Relaxed crystal structures

C6H12O (Pc), relaxed in r2SCAN+rVV10:
{"group": "Pc", "cell": {"a": 11.876, "b": 6.284, "c": 7.939, "beta": 107.72}, "sites": [["C", "2a", 0, 0.0188, 0], ["C", "2a", 0.0486, 0.4032, 0.0826], ["C", "2a", 0.0838, 0.2037, 0.001], ["C", "2a", 0.3012, 0.2051, 0.4734], ["C", "2a", 0.3368, 0.4035, 0.391], ["C", "2a", 0.383, 0.0181, 0.4716], ["C", "2a", 0.4665, 0.4591, 0.4797], ["C", "2a", 0.5128, 0.075, 0.5584], ["C", "2a", 0.5465, 0.2715, 0.4729], ["C", "2a", 0.8379, 0.2757, 0.9951], ["C", "2a", 0.8711, 0.0789, 0.9103], ["C", "2a", 0.9197, 0.4614, 0.9912], ["H", "2a", 0.0109, 0.0291, 0.6369], ["H", "2a", 0.0234, 0.1203, 0.4348], ["H", "2a", 0.0611, 0.375, 0.2237], ["H", "2a", 0.0822, 0.2397, 0.8649], ["H", "2a", 0.1065, 0.4635, 0.5761], ["H", "2a", 0.1746, 0.1581, 0.0729], ["H", "2a", 0.2097, 0.1619, 0.4035], ["H", "2a", 0.28, 0.462, 0.8989], ["H", "2a", 0.3047, 0.2413, 0.6102], ["H", "2a", 0.3228, 0.3753, 0.2495], ["H", "2a", 0.3594, 0.1205, 0.0372], ["H", "2a", 0.3702, 0.0295, 0.8341], ["H", "2a", 0.4804, 0.4998, 0.6191], ["H", "2a", 0.4925, 0.4016, 0.9176], ["H", "2a", 0.5289, 0.1088, 0.6994], ["H", "2a", 0.5377, 0.2357, 0.3341], ["H", "2a", 0.571, 0.0568, 0.0493], ["H", "2a", 0.6845, 0.3307, 0.6824], ["H", "2a", 0.6981, 0.4574, 0.96], ["H", "2a", 0.8116, 0.0517, 0.4172], ["H", "2a", 0.8453, 0.2389, 0.1338], ["H", "2a", 0.8571, 0.113, 0.7698], ["H", "2a", 0.8936, 0.3987, 0.5525], ["H", "2a", 0.9074, 0.5021, 0.8523], ["O", "2a", 0.6683, 0.3235, 0.5524], ["O", "2a", 0.7176, 0.327, 0.9039]]}
